Relaxed structures from a DFT study of CHCHCCCHO adsorbed on Mo(321)

They can include metastable forms and reference structures, such as a clean host or a free molecule. Learned potentials proposed many of the starting structures, and made any amorphous part.

A slab (C5H3Mo66O), relaxed in rev-vdW-DF2 with the first 30 atoms held:
75
Lattice="9.9571 0 0 -1.9914 11.1768 0 0 0 25" pbc="T T F"
Mo 0 0 6
Mo 7.966 1.863 6
Mo 5.974 3.726 6
Mo 3.983 5.588 6
Mo 1.991 7.451 6
Mo 0 9.314 6
Mo 2.987 0.532 6.841
Mo 0.996 2.395 6.841
Mo 8.961 4.258 6.841
Mo 6.97 6.121 6.841
Mo 4.978 7.983 6.841
Mo 2.987 9.846 6.841
Mo 5.974 1.065 7.683
Mo 3.983 2.927 7.683
Mo 1.991 4.79 7.683
Mo 0 6.653 7.683
Mo 7.966 8.516 7.683
Mo 5.974 10.379 7.683
Mo 8.961 1.597 8.525
Mo 6.97 3.46 8.525
Mo 4.978 5.322 8.525
Mo 2.987 7.185 8.525
Mo 0.996 9.048 8.525
Mo -0.996 10.911 8.525
Mo 3.983 0.266 9.366
Mo 1.991 2.129 9.366
Mo 0 3.992 9.366
Mo 7.966 5.854 9.366
Mo 5.974 7.717 9.366
Mo 3.983 9.58 9.366
Mo 6.983 0.786 10.199
Mo 4.994 2.666 10.222
Mo 3.009 4.524 10.214
Mo 1.015 6.38 10.221
Mo -0.978 8.243 10.222
Mo 6.986 10.093 10.229
Mo 0.037 1.281 11.052
Mo 8.016 3.169 11.057
Mo 6.011 5.041 11.075
Mo 4.01 6.895 11.056
Mo 2.029 8.758 11.076
Mo 0.035 10.616 11.073
Mo 4.992 0.003 11.944
Mo 2.999 1.871 11.864
Mo 1.039 3.697 11.9
Mo -0.926 5.577 11.877
Mo 6.995 7.397 11.927
Mo 4.981 9.304 11.908
Mo 6.015 2.357 12.724
Mo 7.978 0.504 12.778
Mo 4.003 4.272 12.826
Mo 2.008 6.105 12.761
Mo 0.036 7.978 12.772
Mo 7.96 9.766 12.794
Mo 0.992 1.041 13.477
Mo 8.997 2.895 13.45
Mo 7.013 4.713 13.542
Mo 4.863 6.7 13.545
Mo 2.954 8.554 13.488
Mo 0.935 10.378 13.479
Mo -0.017 5.305 14.208
Mo 3.888 1.693 14.298
Mo 1.919 3.395 14.26
Mo 7.915 7.055 14.263
Mo 5.864 9.042 14.255
Mo 4.018 10.985 14.305
C 5.495 3.36 14.716
C 5.276 4.822 14.749
C 6.076 7.165 15.468
C 6.088 5.691 15.601
O 5.475 1.169 15.801
C 5.285 2.524 15.849
H 5.904 7.688 16.43
H 6.458 5.256 16.543
H 4.958 2.905 16.824

A slab (C5H3Mo66O), relaxed in rev-vdW-DF2 with the first 30 atoms held:
75
Lattice="9.9571 0 0 -1.9914 11.1768 0 0 0 25" pbc="T T F"
Mo 0 0 6
Mo 7.966 1.863 6
Mo 5.974 3.726 6
Mo 3.983 5.588 6
Mo 1.991 7.451 6
Mo 0 9.314 6
Mo 2.987 0.532 6.841
Mo 0.996 2.395 6.841
Mo 8.961 4.258 6.841
Mo 6.97 6.121 6.841
Mo 4.978 7.983 6.841
Mo 2.987 9.846 6.841
Mo 5.974 1.065 7.683
Mo 3.983 2.927 7.683
Mo 1.991 4.79 7.683
Mo 0 6.653 7.683
Mo 7.966 8.516 7.683
Mo 5.974 10.379 7.683
Mo 8.961 1.597 8.525
Mo 6.97 3.46 8.525
Mo 4.978 5.322 8.525
Mo 2.987 7.185 8.525
Mo 0.996 9.048 8.525
Mo -0.996 10.911 8.525
Mo 3.983 0.266 9.366
Mo 1.991 2.129 9.366
Mo 0 3.992 9.366
Mo 7.966 5.854 9.366
Mo 5.974 7.717 9.366
Mo 3.983 9.58 9.366
Mo 6.996 0.795 10.216
Mo 4.998 2.656 10.213
Mo 2.997 4.514 10.209
Mo 1.017 6.382 10.207
Mo -0.997 8.256 10.183
Mo 6.985 10.101 10.194
Mo 0.055 1.294 11.093
Mo 8.016 3.16 11.074
Mo 6.005 5.024 11.051
Mo 4.027 6.906 11.071
Mo 2.041 8.782 11.079
Mo 0.039 10.614 11.074
Mo 8.964 5.562 11.844
Mo 3.02 1.837 11.935
Mo 1.025 3.723 11.947
Mo 7.005 7.435 11.904
Mo 5.049 9.31 11.906
Mo 3.053 11.154 11.894
Mo -0.014 7.922 12.681
Mo 8.016 0.529 12.766
Mo 5.987 2.369 12.77
Mo 3.994 4.25 12.774
Mo 2.033 6.121 12.753
Mo 8.011 9.844 12.838
Mo 8.916 2.907 13.499
Mo 6.975 4.794 13.473
Mo 4.99 6.66 13.471
Mo 1.004 1.159 13.557
Mo 2.948 8.459 13.562
Mo 0.999 10.42 13.588
Mo 4.001 1.613 14.246
Mo 7.911 7.132 14.239
Mo 5.894 9.027 14.242
Mo 3.98 10.892 14.208
Mo 2.045 3.554 14.313
Mo -0.068 5.353 14.274
C 0.693 8.45 14.622
C 1.439 7.191 14.756
C -0.96 10.274 14.777
C 0.048 9.452 15.43
H -1.336 11.077 15.468
O 1.476 4.965 15.798
C 1.19 6.306 15.852
H 0.365 9.667 16.46
H 0.776 6.643 16.81

A slab (C5H3Mo66O), relaxed in rev-vdW-DF2 with the first 30 atoms held:
75
Lattice="9.9571 0 0 -1.9914 11.1768 0 0 0 25" pbc="T T F"
Mo 0 0 6
Mo 7.966 1.863 6
Mo 5.974 3.726 6
Mo 3.983 5.588 6
Mo 1.991 7.451 6
Mo 0 9.314 6
Mo 2.987 0.532 6.841
Mo 0.996 2.395 6.841
Mo 8.961 4.258 6.841
Mo 6.97 6.121 6.841
Mo 4.978 7.983 6.841
Mo 2.987 9.846 6.841
Mo 5.974 1.065 7.683
Mo 3.983 2.927 7.683
Mo 1.991 4.79 7.683
Mo 0 6.653 7.683
Mo 7.966 8.516 7.683
Mo 5.974 10.379 7.683
Mo 8.961 1.597 8.525
Mo 6.97 3.46 8.525
Mo 4.978 5.322 8.525
Mo 2.987 7.185 8.525
Mo 0.996 9.048 8.525
Mo -0.996 10.911 8.525
Mo 3.983 0.266 9.366
Mo 1.991 2.129 9.366
Mo 0 3.992 9.366
Mo 7.966 5.854 9.366
Mo 5.974 7.717 9.366
Mo 3.983 9.58 9.366
Mo 6.99 0.793 10.213
Mo 4.988 2.651 10.208
Mo 3.008 4.518 10.207
Mo 0.994 6.393 10.183
Mo -0.981 8.238 10.194
Mo 6.996 10.108 10.216
Mo 0.05 1.296 11.074
Mo 7.996 3.161 11.051
Mo 6.019 5.042 11.072
Mo 4.033 6.918 11.078
Mo 2.03 8.751 11.073
Mo 0.056 10.608 11.093
Mo 0.998 3.698 11.843
Mo 3.016 1.858 11.947
Mo -0.96 5.571 11.904
Mo 7.041 7.446 11.907
Mo 5.045 9.291 11.894
Mo 3.02 11.15 11.935
Mo 1.978 6.058 12.681
Mo 7.979 0.505 12.77
Mo 5.986 2.386 12.774
Mo 4.026 4.257 12.753
Mo 0.045 7.98 12.839
Mo 8.017 9.842 12.766
Mo 0.951 1.043 13.499
Mo 8.968 2.93 13.473
Mo 6.982 4.796 13.471
Mo 4.941 6.593 13.563
Mo 2.992 8.554 13.587
Mo 1.005 10.471 13.558
Mo -0.054 5.267 14.239
Mo 7.887 7.163 14.242
Mo 5.973 9.027 14.208
Mo 4.002 10.925 14.246
Mo 4.037 1.69 14.313
Mo 1.923 3.488 14.274
C 2.691 6.585 14.622
C 3.434 5.325 14.756
C 1.035 8.408 14.774
C 2.042 7.586 15.429
H 0.66 9.213 15.464
O 3.469 3.099 15.798
C 3.184 4.44 15.852
H 2.356 7.8 16.46
H 2.776 4.778 16.812

A slab (C5H3Mo66O), relaxed in rev-vdW-DF2 with the first 30 atoms held:
75
Lattice="9.9571 0 0 -1.9914 11.1768 0 0 0 25" pbc="T T F"
Mo 0 0 6
Mo 7.966 1.863 6
Mo 5.974 3.726 6
Mo 3.983 5.588 6
Mo 1.991 7.451 6
Mo 0 9.314 6
Mo 2.987 0.532 6.841
Mo 0.996 2.395 6.841
Mo 8.961 4.258 6.841
Mo 6.97 6.121 6.841
Mo 4.978 7.983 6.841
Mo 2.987 9.846 6.841
Mo 5.974 1.065 7.683
Mo 3.983 2.927 7.683
Mo 1.991 4.79 7.683
Mo 0 6.653 7.683
Mo 7.966 8.516 7.683
Mo 5.974 10.379 7.683
Mo 8.961 1.597 8.525
Mo 6.97 3.46 8.525
Mo 4.978 5.322 8.525
Mo 2.987 7.185 8.525
Mo 0.996 9.048 8.525
Mo -0.996 10.911 8.525
Mo 3.983 0.266 9.366
Mo 1.991 2.129 9.366
Mo 0 3.992 9.366
Mo 7.966 5.854 9.366
Mo 5.974 7.717 9.366
Mo 3.983 9.58 9.366
Mo 6.99 0.78 10.228
Mo 4.989 2.647 10.203
Mo 3.007 4.521 10.218
Mo 1.018 6.388 10.223
Mo -0.975 8.245 10.222
Mo 6.993 10.114 10.217
Mo 2.015 8.762 11.039
Mo 0.046 1.304 11.076
Mo 8.002 3.146 11.053
Mo 6.024 5.026 11.052
Mo 4.014 6.912 11.057
Mo 0.048 10.624 11.085
Mo 3.009 1.869 11.949
Mo 1 3.722 11.858
Mo -0.97 5.566 11.905
Mo 7.04 7.455 11.878
Mo 5.012 9.279 11.919
Mo 3.002 11.15 11.921
Mo 3.998 4.251 12.74
Mo 7.975 0.471 12.794
Mo 5.981 2.367 12.777
Mo 1.968 6.107 12.764
Mo 0.031 7.981 12.767
Mo 8.019 9.835 12.777
Mo 0.954 1.07 13.486
Mo 8.965 2.905 13.48
Mo 6.993 4.758 13.451
Mo 5.017 6.574 13.481
Mo 0.989 10.42 13.494
Mo 2.955 8.52 13.561
Mo -0.068 5.273 14.24
Mo 7.907 7.198 14.209
Mo 4.044 1.681 14.318
Mo 1.912 3.546 14.3
Mo 5.912 8.947 14.274
Mo 3.933 10.988 14.281
C 3.509 5.298 14.767
C 3.43 6.743 14.846
C 4.05 9.019 15.522
O 3.472 3.063 15.791
C 3.259 7.832 15.759
C 3.263 4.419 15.864
H 3.716 9.844 16.212
H 2.492 7.818 16.547
H 2.949 4.775 16.852

A slab (C5H3Mo66O), relaxed in rev-vdW-DF2 with the first 30 atoms held:
75
Lattice="9.9571 0 0 -1.9914 11.1768 0 0 0 25" pbc="T T F"
Mo 0 0 6
Mo 7.966 1.863 6
Mo 5.974 3.726 6
Mo 3.983 5.588 6
Mo 1.991 7.451 6
Mo 0 9.314 6
Mo 2.987 0.532 6.841
Mo 0.996 2.395 6.841
Mo 8.961 4.258 6.841
Mo 6.97 6.121 6.841
Mo 4.978 7.983 6.841
Mo 2.987 9.846 6.841
Mo 5.974 1.065 7.683
Mo 3.983 2.927 7.683
Mo 1.991 4.79 7.683
Mo 0 6.653 7.683
Mo 7.966 8.516 7.683
Mo 5.974 10.379 7.683
Mo 8.961 1.597 8.525
Mo 6.97 3.46 8.525
Mo 4.978 5.322 8.525
Mo 2.987 7.185 8.525
Mo 0.996 9.048 8.525
Mo -0.996 10.911 8.525
Mo 3.983 0.266 9.366
Mo 1.991 2.129 9.366
Mo 0 3.992 9.366
Mo 7.966 5.854 9.366
Mo 5.974 7.717 9.366
Mo 3.983 9.58 9.366
Mo 6.995 0.793 10.217
Mo 4.983 2.659 10.221
Mo 3.002 4.521 10.219
Mo 1.015 6.385 10.218
Mo -0.973 8.251 10.204
Mo 6.974 10.118 10.225
Mo 7.977 3.181 11.022
Mo 0.047 1.313 11.078
Mo 5.992 5.036 11.066
Mo 4.027 6.903 11.072
Mo 2.038 8.753 11.072
Mo 0.046 10.619 11.06
Mo 5.011 0.002 11.884
Mo 3.029 1.862 11.903
Mo 1.01 3.721 11.912
Mo -0.989 5.604 11.859
Mo 6.999 7.42 11.885
Mo 4.994 9.298 11.92
Mo 5.975 2.391 12.747
Mo 7.988 9.758 12.742
Mo 3.999 4.254 12.788
Mo 2.014 6.077 12.786
Mo 0.033 7.948 12.778
Mo 7.99 0.571 12.86
Mo 0.983 0.933 13.53
Mo 8.928 3.061 13.466
Mo 6.969 4.832 13.479
Mo 4.955 6.688 13.496
Mo 2.972 8.515 13.475
Mo 1.011 10.385 13.476
Mo 3.951 1.57 14.221
Mo 6.027 9.023 14.245
Mo 1.855 3.349 14.303
Mo 7.966 7.159 14.255
Mo 4.034 10.953 14.318
Mo -0.033 5.42 14.357
C 9.15 1.145 14.744
C 0.033 2.247 15.129
C 7.902 0.641 15.331
O 5.659 10.495 15.723
H 7.404 1.366 15.997
C 0.703 4.363 16.06
C 0.568 2.976 16.256
H 1.198 4.936 16.862
H 0.907 2.448 17.159
